Relaxed structures from a DFT study of a regular Ga-O bond near the interface of amorphous Al2O3 on amorphous InGaZnO4

They can include metastable forms and reference structures, such as a clean host or a free molecule. Learned potentials proposed many of the starting structures, and made any amorphous part.

A reaction's end (Al52FGa20HIn20O158Zn20), relaxed in r2SCAN:
272
Lattice="11 0 0 0 11 0 0 0 25.6374" pbc="T T T"
O 7.597 9.489 0.245
Ga 8.306 3.755 0.33
O 0.291 9.925 0.256
In 2.584 3.961 0.515
Zn 6.933 0.255 0.667
Zn 3.567 0.543 0.689
O 5.72 7.197 0.672
Ga 5.712 5.312 1.096
O 8.984 5.332 1.099
In 3.592 7.521 1.104
O 1.404 7.722 1.136
In 9.431 9.092 1.094
O 5.876 3.232 1.188
In 10.964 6.143 1.168
O 3.857 5.394 1.335
O 3.103 2.207 1.643
O 9.092 2.662 1.62
O 3.377 9.807 1.599
Zn 10.997 2.895 1.658
O 0.424 0.974 1.764
Zn 1.499 9.645 1.843
O 0.95 4.476 2.184
O 5.839 0.29 2.332
O 8.851 10.573 2.537
Ga 5.846 2.109 2.582
O 9.694 7.525 2.556
O 6.426 5.561 2.878
Zn 8.476 5.806 2.969
Ga 10.426 0.295 3.142
O 4.345 7.706 3.113
Ga 2.892 2.022 3.442
Zn 8.897 2.85 3.534
O 0.456 9.711 3.505
In 4.346 9.884 3.486
O 1.143 6.718 3.711
O 7.195 2.072 3.845
O 4.641 2.681 3.895
Zn 5.034 4.691 3.985
Ga 1.384 4.874 3.977
Ga 10.805 7.954 3.984
O 2.968 0.354 4.155
In 7.477 10.924 4.215
O 1.667 3.001 4.348
O 9.389 4.542 4.25
Zn 2.952 7.12 4.342
In 6.086 7.336 4.327
O 6.109 9.4 4.445
O 10.13 1.451 4.537
O 3.252 5.174 4.587
O 7.975 6.895 5.037
Zn 1.67 10.163 5.02
O 3.041 8.837 5.187
Ga 5.767 2.409 5.51
O 6.21 4.225 5.547
Zn 0.16 2.91 5.641
O 8.839 10.086 5.605
O 10.738 8.096 5.781
O 0.884 4.892 5.902
O 6.657 0.903 5.991
In 8.346 4.978 5.974
O 5.063 6.82 6.13
In 2.823 4.045 6.391
O 4.164 2.334 6.569
In 9.855 0.527 6.672
In 8.761 8.233 6.658
O 0.911 10.739 6.704
Zn 0.353 6.513 6.788
O 9.745 2.651 7.037
In 3.926 8.284 7.023
Zn 2.778 0.881 7.08
O 1.538 2.52 7.169
Zn 5.712 5.373 7.316
O 9.461 6.257 7.38
O 4.255 10.382 7.353
O 1.827 7.631 7.654
In 6.442 10.807 7.719
O 7.475 4.423 7.803
O 7.048 8.778 7.785
Ga 0.874 9.25 7.845
O 4.045 4.499 8.084
O 8.479 0.396 8.303
In 8.104 2.551 8.527
Ga 4.419 2.665 8.516
O 10.175 8.922 8.5
O 6.086 1.876 8.61
In 0.252 3.096 8.742
Zn 8.598 5.518 9.021
O 3.359 1.173 9.093
O 5.939 6.111 9.198
O 4.21 8.33 9.166
O 2.015 9.85 9.214
O 10.931 1.101 9.313
Ga 3.926 10.23 9.26
In 6.334 8.131 9.644
O 9.487 3.834 9.669
Zn 2.19 7.59 9.678
Zn 1.621 0.584 9.947
O 5.747 10.402 9.89
O 1.681 3.884 10.017
Ga 4.651 5.197 10.094
Ga 10.002 7.872 10.056
O 0.314 6.619 10.155
O 8.29 7.067 10.202
In 9.405 0.12 10.303
O 4.542 3.345 10.379
Zn 6.053 1.377 10.535
O 7.979 1.684 10.59
O 3.23 6.284 10.718
Ga 2.877 3.025 11.179
O 9.714 9.292 11.247
F 1.626 8.478 11.407
O 2.162 1.398 11.621
In 1.116 5.281 11.589
In 9.192 2.943 11.701
O 5.507 5.706 11.939
Zn 7.569 6.277 11.93
H 3.117 0.038 11.991
Ga 4.352 7.163 11.966
O 5.821 8.373 11.99
O 3.454 10.113 11.95
O 10.07 0.928 12.278
O 5.33 1.248 12.277
O 0.053 3.491 12.346
Zn 5.322 10.311 12.346
O 8.239 4.604 12.481
O 2.781 4.183 12.597
Ga 0.795 1.295 12.847
Ga 9.781 8.93 13.059
Ga 2.197 9.116 13.112
O 8.291 7.737 13.206
Zn 4.419 4.674 13.379
O 3.32 7.537 13.368
O 0.381 5.616 13.567
O 0.441 8.306 13.604
Ga 6.088 1.979 13.72
O 1.405 10.761 13.737
O 7.945 2.174 13.775
Ga 6.7 8.377 13.821
O 5.97 3.779 14.046
Al 0.029 3.965 14.136
Al 7.8 4.097 14.105
O 6.37 10.161 14.085
O 0.54 2.206 14.42
O 9.451 9.986 14.536
Al 0.55 6.929 14.667
In 9.417 1.077 14.847
O 9.407 3.849 14.962
O 7.443 5.616 15.059
O 2.998 9.248 15.052
O 4.125 5.691 15.21
Al 3.596 7.553 15.233
O 5.694 7.61 15.234
O 5.409 1.431 15.392
Al 1.814 10.457 15.461
O 1.983 6.724 15.611
O 3.09 3.326 15.734
O 10.177 7.214 15.726
Al 6.251 10.903 15.694
Al 5.791 5.716 15.814
O 0.773 4.239 15.874
Al 2.498 5.011 15.986
Al 9.793 8.993 16.003
Al 1.368 2.481 16.077
Al 8.596 6.501 16.12
O 7.881 0.308 16.268
O 2.179 0.944 16.273
O 8.134 8.282 16.313
O 0.396 9.736 16.349
Al 4.609 2.728 16.389
O 10.469 1.892 16.629
Al 9.664 3.532 16.761
O 5.684 4.134 16.782
O 5.516 9.752 16.792
Al 6.482 8.225 16.951
O 3.932 7.669 17.248
O 7.984 2.822 17.311
O 8.875 5.141 17.253
O 6.643 6.399 17.376
Al 7.198 4.36 17.674
Al 7.878 1.147 17.824
O 2.5 5.208 17.774
Al 4.162 9.313 17.838
O 2.723 10.185 17.78
O 4.276 1.918 17.906
O 1.539 2.602 18.023
Al 0.973 9.617 18.049
Al 2.612 1.035 18.13
Al 2.711 6.872 18.292
O 10.315 3.547 18.516
O 1.354 7.958 18.488
Al 10.863 1.803 18.637
Al 1.171 4.316 18.649
O 10.186 9.124 18.586
O 6.452 0.526 18.653
O 6.736 8.508 18.722
O 0.842 0.232 18.83
O 9.288 0.85 18.828
O 0.13 5.764 18.895
Al 9.458 5.077 19.226
Al 7.197 6.807 19.183
O 8.941 6.857 19.326
Al 10.703 7.467 19.261
O 7.434 4.777 19.373
Al 5.089 1.526 19.473
O 4.543 9.351 19.635
Al 9.473 10.317 19.683
Al 6.364 9.976 19.806
O 3.314 0.925 19.899
O 3.432 6.749 19.914
O 1.898 4.249 20.336
O 0.452 1.946 20.442
O 5.925 6.414 20.368
O 5.971 2.818 20.452
O 7.978 10.172 20.523
Al 0.968 0.225 20.72
Al 4.819 7.786 20.739
Al 6.135 4.645 20.813
O 5.548 0.369 20.884
O 2.06 9.776 20.858
Al 3.745 10.502 20.943
O 9.762 4.736 20.952
O 0.113 7.5 20.993
Al 2.945 5.498 21.057
O 10.438 10.401 21.108
Al 1.307 3.014 21.483
O 6.182 8.794 21.472
O 4.371 4.598 21.646
Al 6.588 1.674 21.824
Al 0.049 5.809 21.819
Al 1.658 8.193 21.781
O 3.6 8.229 22.018
O 1.816 6.291 22.157
Al 7.581 9.622 22.152
O 8.26 2.356 22.256
O 7.186 4.874 22.315
Al 8.869 4.209 22.401
O 1.004 0.499 22.54
O 2.698 2.479 22.517
O 0.437 3.991 22.638
O 3.861 10.937 22.764
Al 4.143 3.398 22.935
Al 10.61 10.265 22.89
O 6.976 0.115 23.008
O 9.056 9.094 23.005
O 5.613 2.428 23.131
O 9.787 5.966 23.099
Al 2.473 0.872 23.32
O 0.766 8.875 23.287
O 5.027 6.44 23.628
Al 4.152 7.912 23.647
Al 6.585 5.772 23.731
Al 5.343 10.834 23.744
Al 9.282 7.484 23.784
Al 8.714 1.741 23.877
O 10.004 0.545 24.2
O 9.32 3.555 24.209
O 7.584 7.18 24.21
Al 0.11 3.941 24.337
O 5.372 9.13 24.261
O 4.069 3.496 24.703
O 2.84 8.062 24.78
O 2.156 0.545 24.981
Al 5.723 2.663 25.03
Al 1.056 8.407 25.025
O 6.705 4.616 25.11
O 5.199 0.826 25.223
O 7.51 1.962 25.184
O 1.009 5.157 25.215
O 10.274 7.68 25.247
Al 6.571 8.238 25.223
O 0.586 2.585 25.358
Al 0.452 0.755 25.527

A reaction's end (Al52FGa20HIn20O158Zn20), relaxed in HSE06:
272
Lattice="11 0 0 0 11 0 0 0 25.6374" pbc="T T T"
Ga 8.302 3.76 0.301
O 7.6 9.468 0.259
O 0.272 9.903 0.257
In 2.607 3.957 0.493
Zn 6.871 0.231 0.562
O 5.713 7.198 0.648
Zn 3.609 0.526 0.663
Ga 5.709 5.314 1.086
O 8.997 5.34 1.058
In 10.971 6.124 1.147
In 3.592 7.52 1.082
O 1.4 7.693 1.127
In 9.423 9.063 1.123
O 5.895 3.236 1.18
O 3.855 5.402 1.311
O 3.369 9.752 1.536
O 3.09 2.213 1.599
O 9.072 2.687 1.599
Zn 10.985 2.869 1.623
O 0.424 0.947 1.734
Zn 1.501 9.63 1.824
O 5.645 0.322 2.108
O 0.918 4.457 2.2
Ga 5.857 2.07 2.551
O 9.738 7.505 2.586
O 8.901 10.467 2.652
O 6.418 5.587 2.876
Zn 8.486 5.769 2.916
Ga 10.466 0.279 3.135
O 4.374 7.732 3.105
In 4.46 9.904 3.343
Ga 2.937 1.99 3.391
Zn 8.85 2.802 3.519
O 0.514 9.7 3.534
O 7.178 1.904 3.823
O 1.166 6.69 3.783
O 4.669 2.646 3.878
O 3.051 0.3 4.044
Zn 5.049 4.668 4.006
Ga 1.4 4.82 3.965
Ga 10.865 7.956 4
O 9.239 4.519 4.243
Zn 2.995 7.098 4.348
In 6.133 7.373 4.274
O 6.219 9.448 4.328
O 10.108 1.482 4.442
O 1.74 2.928 4.361
In 7.678 10.909 4.434
O 3.247 5.137 4.579
Zn 1.793 10.183 4.985
O 7.98 6.949 5.078
O 3.085 8.795 5.232
Ga 5.747 2.327 5.517
O 6.199 4.137 5.531
Zn 0.123 2.739 5.624
O 0.812 4.725 5.826
O 10.787 8.072 5.839
In 8.222 4.99 5.945
O 8.967 10.125 5.868
O 6.71 0.9 6.102
O 5.162 6.781 6.08
In 2.793 3.883 6.299
O 4.162 2.201 6.58
Zn 0.276 6.32 6.674
In 8.733 8.197 6.711
O 1.018 10.611 6.736
In 4.099 8.279 6.959
Zn 2.783 0.806 7.137
O 9.751 2.501 7.125
In 9.994 0.386 7.166
O 1.504 2.428 7.183
Zn 5.627 5.313 7.371
O 9.42 6.211 7.36
O 4.276 10.344 7.4
O 1.831 7.395 7.527
Ga 0.799 8.93 7.52
O 7.433 4.379 7.787
O 7.006 8.755 7.811
In 6.452 10.807 7.825
O 3.966 4.412 7.939
O 10.185 8.877 8.444
O 8.419 0.353 8.55
In 8.074 2.521 8.564
Ga 4.387 2.667 8.553
O 6.052 1.875 8.722
In 0.231 3.093 8.742
Zn 8.517 5.496 9.003
O 3.329 1.066 9.126
O 4.242 8.26 9.071
O 1.968 9.577 9.19
O 10.911 1.05 9.268
O 5.907 6.062 9.26
Ga 3.924 10.139 9.286
Zn 2.262 7.328 9.417
O 9.45 3.836 9.641
In 6.34 8.098 9.681
O 5.704 10.352 9.926
Zn 1.628 0.678 10.029
O 1.593 3.983 10.003
Ga 9.935 7.972 10.077
H 1.481 9.566 10.057
O 8.298 7.036 10.195
O 4.444 3.433 10.367
Ga 4.706 5.276 10.374
O 0.442 6.991 10.398
In 9.498 0.215 10.581
Zn 6.1 1.287 10.613
O 8.006 1.725 10.712
O 3.196 6.383 10.759
Ga 2.794 3.139 11.204
F 0.732 10.249 11.207
O 9.354 9.291 11.295
In 1.123 5.411 11.639
O 2.137 1.53 11.659
In 9.143 3.099 11.716
O 3.406 9.364 11.784
O 5.399 5.922 12.03
Zn 7.488 6.372 12
Ga 4.191 7.515 11.966
O 5.9 8.431 12.01
O 5.222 1.209 12.287
O 10.936 3.74 12.293
Zn 5.042 10.306 12.366
O 10.078 1.081 12.545
O 8.056 4.643 12.476
O 2.764 4.328 12.565
Ga 0.906 1.231 12.963
Ga 9.741 8.91 13.075
O 8.272 7.726 13.32
Ga 2.239 9.164 13.253
Zn 4.33 4.895 13.449
O 0.497 8.308 13.411
O 3.205 7.396 13.486
Ga 5.931 2.026 13.721
O 0.513 5.661 13.659
O 7.786 2.213 13.81
Ga 6.663 8.444 13.824
O 1.526 10.782 13.897
O 5.841 3.828 14.036
Al 0.038 4.026 14.098
Al 7.703 4.091 14.11
O 6.249 10.201 14.097
O 0.827 2.436 14.324
O 9.48 9.998 14.538
Al 0.618 7.032 14.655
In 9.298 1.11 14.776
O 9.399 3.857 14.863
O 7.413 5.596 15.091
O 3.072 9.253 15.081
O 4.092 5.723 15.335
Al 3.597 7.538 15.307
O 5.698 7.626 15.254
O 5.318 1.465 15.409
O 10.175 7.29 15.615
Al 1.92 10.459 15.634
O 1.945 6.794 15.741
Al 6.182 10.946 15.698
O 3.043 3.41 15.798
Al 5.778 5.738 15.867
O 0.658 4.274 16.015
Al 8.618 6.528 16.049
Al 9.791 9.029 16.015
Al 1.364 2.526 16.057
Al 2.425 5.063 16.068
O 7.83 0.334 16.231
O 2.211 1.017 16.307
O 8.153 8.29 16.345
Al 4.571 2.789 16.413
O 0.424 9.709 16.365
O 10.478 1.901 16.472
Al 9.77 3.598 16.674
O 5.702 4.142 16.802
O 5.509 9.772 16.813
Al 6.488 8.244 16.954
O 8.04 2.853 17.246
O 8.913 5.187 17.203
O 3.927 7.686 17.286
O 6.628 6.421 17.393
Al 7.253 4.376 17.626
O 2.697 10.187 17.691
Al 7.886 1.19 17.777
O 2.484 5.229 17.839
Al 4.154 9.329 17.844
O 4.262 1.967 17.928
O 1.507 2.609 18.044
Al 2.605 1.08 18.137
Al 0.95 9.612 18.076
Al 2.701 6.895 18.322
O 10.303 3.549 18.491
O 1.349 7.975 18.549
O 6.468 0.57 18.637
Al 10.869 1.823 18.649
O 10.178 9.13 18.588
Al 1.137 4.327 18.654
O 6.724 8.524 18.726
O 0.847 0.236 18.831
O 9.304 0.858 18.768
O 0.11 5.775 18.91
Al 9.444 5.084 19.216
Al 7.194 6.816 19.166
O 7.455 4.781 19.338
O 8.932 6.866 19.339
Al 10.683 7.472 19.285
Al 5.1 1.545 19.462
O 4.529 9.374 19.626
Al 9.471 10.344 19.663
Al 6.361 10.002 19.789
O 3.313 0.915 19.877
O 3.446 6.761 19.928
O 1.879 4.259 20.343
O 0.447 1.948 20.446
O 5.981 2.835 20.439
O 5.939 6.42 20.364
O 7.978 10.199 20.497
Al 0.962 0.227 20.721
Al 4.829 7.793 20.734
Al 6.146 4.653 20.794
O 2.049 9.777 20.849
O 5.551 0.391 20.866
O 9.765 4.734 20.943
Al 3.732 10.501 20.924
Al 2.943 5.502 21.049
O 0.099 7.505 21.01
O 10.425 10.415 21.097
Al 1.304 3.019 21.482
O 6.179 8.822 21.45
O 4.367 4.602 21.631
Al 6.598 1.696 21.802
Al 0.048 5.807 21.808
Al 1.654 8.193 21.778
O 3.602 8.244 22.009
O 1.814 6.297 22.145
Al 7.589 9.635 22.12
O 8.269 2.364 22.24
O 7.191 4.88 22.302
Al 8.874 4.218 22.392
O 1 0.496 22.532
O 2.694 2.478 22.514
O 0.434 3.993 22.635
O 3.849 10.94 22.726
Al 4.146 3.4 22.912
Al 10.603 10.262 22.877
O 6.983 0.123 22.977
O 9.05 9.091 22.983
O 5.624 2.454 23.1
O 9.786 5.964 23.089
Al 2.469 0.868 23.31
O 0.757 8.875 23.284
O 5.04 6.462 23.606
Al 4.147 7.92 23.636
Al 6.587 5.778 23.713
Al 5.342 10.833 23.674
Al 9.286 7.485 23.77
Al 8.716 1.741 23.856
O 9.995 0.534 24.179
O 9.319 3.554 24.196
O 7.588 7.182 24.193
O 5.373 9.143 24.243
Al 0.109 3.916 24.328
O 4.08 3.512 24.678
O 2.829 8.041 24.764
O 2.158 0.523 24.967
Al 5.729 2.673 24.997
Al 1.045 8.399 25.019
O 5.183 0.845 25.122
O 6.704 4.625 25.098
O 7.505 1.961 25.152
O 1.016 5.109 25.227
O 10.267 7.672 25.243
Al 6.569 8.234 25.198
O 0.566 2.552 25.334
Al 0.454 0.729 25.505

A reaction's end (Al52FGa20HIn20O158Zn20), relaxed in HSE06:
272
Lattice="11 0 0 0 11 0 0 0 25.6374" pbc="T T T"
O 0.266 9.911 0.246
Ga 8.296 3.751 0.299
O 7.592 9.478 0.256
In 2.6 3.963 0.509
Zn 6.854 0.23 0.597
O 5.705 7.196 0.621
Zn 3.604 0.536 0.694
O 9.001 5.328 1.037
Ga 5.703 5.319 1.078
In 10.973 6.13 1.134
In 3.597 7.541 1.077
O 1.403 7.706 1.108
In 9.42 9.081 1.103
O 5.883 3.244 1.175
O 3.85 5.417 1.308
O 3.083 2.22 1.628
O 9.069 2.685 1.605
Zn 10.98 2.878 1.627
O 3.359 9.768 1.573
O 0.414 0.955 1.733
Zn 1.489 9.641 1.819
O 5.625 0.329 2.141
O 0.922 4.463 2.188
Ga 5.83 2.086 2.549
O 9.714 7.5 2.53
O 8.885 10.487 2.638
O 6.428 5.597 2.857
Zn 8.479 5.759 2.89
Ga 10.454 0.292 3.135
O 4.409 7.743 3.084
Ga 2.918 2.009 3.426
In 4.408 9.919 3.411
Zn 8.854 2.816 3.524
O 0.488 9.706 3.508
O 1.176 6.711 3.696
O 7.17 1.94 3.805
O 4.661 2.675 3.88
Ga 10.834 7.939 3.942
Zn 5.062 4.697 3.999
Ga 1.399 4.857 3.958
O 2.994 0.33 4.117
O 9.272 4.537 4.233
Zn 2.994 7.116 4.272
In 6.144 7.397 4.28
O 1.722 2.985 4.366
O 6.198 9.476 4.358
In 7.656 10.935 4.407
O 10.119 1.496 4.452
O 3.263 5.175 4.566
Zn 1.712 10.129 5.01
O 7.986 6.969 5.073
O 3.098 8.817 5.157
Ga 5.774 2.378 5.499
O 6.231 4.184 5.52
Zn 0.129 2.813 5.62
O 10.74 8.075 5.734
O 0.851 4.84 5.841
In 8.28 5.036 5.944
O 8.945 10.169 5.857
O 6.758 0.968 6.089
O 5.177 6.809 6.088
In 2.803 3.977 6.314
O 4.179 2.278 6.545
Zn 0.351 6.48 6.683
In 8.809 8.229 6.681
O 1.046 10.671 6.774
In 4.047 8.284 6.918
In 9.997 0.429 7.113
Zn 2.786 0.899 7.05
O 9.776 2.54 7.116
O 1.514 2.507 7.158
O 4.38 10.377 7.275
Zn 5.668 5.333 7.352
O 9.473 6.26 7.375
O 1.867 7.572 7.583
O 7.476 4.416 7.775
O 7.112 8.795 7.841
In 6.53 10.826 7.777
Ga 0.98 9.18 7.893
O 4.001 4.458 7.962
O 8.452 0.391 8.534
Ga 4.402 2.685 8.515
O 10.258 8.942 8.507
In 8.098 2.547 8.55
O 6.077 1.896 8.691
In 0.263 3.081 8.755
O 3.338 1.139 9.031
Zn 8.582 5.514 8.993
O 4.298 8.305 9.014
Ga 3.982 10.238 9.107
O 10.935 1.046 9.269
O 5.939 6.051 9.276
O 2.135 9.712 9.318
Zn 2.314 7.483 9.509
O 9.475 3.838 9.646
In 6.345 8.082 9.625
Zn 1.636 0.527 10.027
O 1.62 3.998 9.998
O 5.658 10.393 9.98
Ga 9.961 7.99 10.097
O 8.325 7.036 10.21
Ga 4.72 5.243 10.347
O 4.468 3.405 10.364
O 0.481 7.024 10.437
In 9.526 0.222 10.59
Zn 6.084 1.387 10.596
O 8.01 1.722 10.707
O 3.249 6.405 10.757
Ga 2.794 3.102 11.177
H 2.615 9.639 11.162
O 9.336 9.296 11.305
F 0.64 10.394 11.439
O 2.139 1.494 11.628
In 1.117 5.393 11.626
In 9.15 3.085 11.715
O 3.238 9.409 11.873
Zn 7.535 6.337 11.995
O 5.431 5.839 12.051
Ga 4.241 7.337 12.057
O 5.775 8.434 12.054
Zn 5.139 10.313 12.199
O 5.211 1.211 12.28
O 10.942 3.739 12.273
O 2.78 4.321 12.524
O 8.05 4.606 12.492
O 10.04 1.122 12.596
Ga 0.903 1.152 12.941
Ga 9.716 8.904 13.076
O 8.224 7.731 13.296
Ga 2.164 9.109 13.422
Zn 4.319 4.775 13.485
O 3.212 7.423 13.522
O 0.453 8.258 13.472
Ga 5.923 1.976 13.745
O 0.533 5.622 13.67
O 7.762 2.183 13.841
Ga 6.63 8.444 13.848
O 1.503 10.762 13.987
O 5.835 3.781 14.077
Al 0.049 3.981 14.079
Al 7.702 4.053 14.127
O 6.249 10.204 14.096
O 0.866 2.409 14.296
O 9.473 9.977 14.541
Al 0.571 6.964 14.704
In 9.299 1.095 14.775
O 9.408 3.817 14.856
O 7.408 5.571 15.095
O 3.042 9.217 15.162
O 4.088 5.699 15.342
O 5.679 7.608 15.271
O 5.307 1.436 15.436
Al 3.597 7.507 15.358
O 10.139 7.252 15.657
Al 1.912 10.447 15.725
Al 6.183 10.923 15.71
O 3.048 3.392 15.8
O 1.933 6.764 15.754
Al 5.778 5.706 15.874
Al 1.361 2.502 16.044
O 0.658 4.246 16.017
Al 9.774 9.011 16.015
Al 2.417 5.035 16.082
Al 8.571 6.511 16.102
O 7.833 0.297 16.243
O 2.227 1.016 16.342
O 8.13 8.292 16.346
Al 4.567 2.765 16.433
O 0.394 9.692 16.408
O 10.49 1.878 16.462
Al 9.777 3.571 16.672
O 5.697 4.125 16.825
O 5.49 9.754 16.821
Al 6.474 8.235 16.969
O 8.039 2.814 17.242
O 8.904 5.146 17.212
O 3.924 7.658 17.309
O 6.652 6.412 17.384
Al 7.256 4.327 17.641
O 2.673 10.163 17.699
Al 7.883 1.157 17.786
O 2.481 5.207 17.852
Al 4.136 9.313 17.857
O 4.255 1.959 17.955
O 1.5 2.598 18.064
Al 0.927 9.59 18.119
Al 2.597 1.078 18.168
Al 2.693 6.87 18.345
O 10.293 3.525 18.496
O 6.46 0.547 18.645
O 1.342 7.949 18.565
O 10.175 9.11 18.64
Al 10.866 1.809 18.668
Al 1.133 4.307 18.67
O 6.716 8.504 18.737
O 9.303 0.839 18.778
O 0.842 0.226 18.851
O 0.103 5.752 18.915
Al 9.439 5.057 19.224
Al 7.19 6.795 19.171
O 7.448 4.756 19.345
O 8.926 6.84 19.334
Al 10.674 7.446 19.302
Al 5.094 1.522 19.481
O 4.519 9.356 19.632
Al 9.463 10.335 19.689
Al 6.353 9.983 19.802
O 3.307 0.89 19.896
O 3.442 6.744 19.945
O 5.975 2.815 20.449
O 1.875 4.251 20.357
O 5.932 6.399 20.361
O 0.441 1.941 20.463
O 7.967 10.19 20.511
Al 0.955 0.221 20.741
Al 4.828 7.775 20.743
Al 6.137 4.633 20.802
O 2.028 9.762 20.85
O 5.545 0.369 20.879
Al 3.719 10.469 20.946
O 9.76 4.716 20.952
O 0.088 7.482 21.024
Al 2.94 5.489 21.068
O 10.414 10.423 21.12
Al 1.302 3.011 21.496
O 6.179 8.802 21.453
O 4.364 4.583 21.637
Al 6.593 1.68 21.812
Al 0.047 5.787 21.824
Al 1.642 8.183 21.785
O 3.599 8.265 22.003
Al 7.58 9.626 22.135
O 8.259 2.355 22.244
O 1.817 6.296 22.158
O 7.182 4.871 22.303
Al 8.862 4.208 22.398
O 1.001 0.488 22.549
O 2.69 2.47 22.523
O 0.44 3.997 22.642
O 3.843 10.935 22.742
Al 4.141 3.388 22.923
Al 10.596 10.26 22.895
O 6.98 0.118 22.987
O 9.045 9.086 22.991
O 5.613 2.435 23.109
O 9.778 5.95 23.096
Al 2.468 0.865 23.328
O 0.752 8.872 23.283
O 5.034 6.47 23.569
Al 4.15 7.933 23.629
Al 6.578 5.78 23.709
Al 5.338 10.844 23.69
Al 9.283 7.477 23.769
Al 8.706 1.736 23.861
O 9.988 0.534 24.185
O 9.315 3.545 24.191
O 7.583 7.182 24.187
O 5.378 9.148 24.238
Al 0.103 3.921 24.333
O 4.072 3.509 24.686
O 2.836 8.063 24.758
O 2.159 0.53 24.986
Al 5.723 2.674 25.005
Al 1.047 8.404 25.015
O 5.178 0.845 25.145
O 6.694 4.625 25.09
O 7.498 1.964 25.159
O 1.018 5.116 25.218
O 10.267 7.676 25.234
Al 6.572 8.241 25.193
O 0.564 2.558 25.335
Al 0.451 0.739 25.511
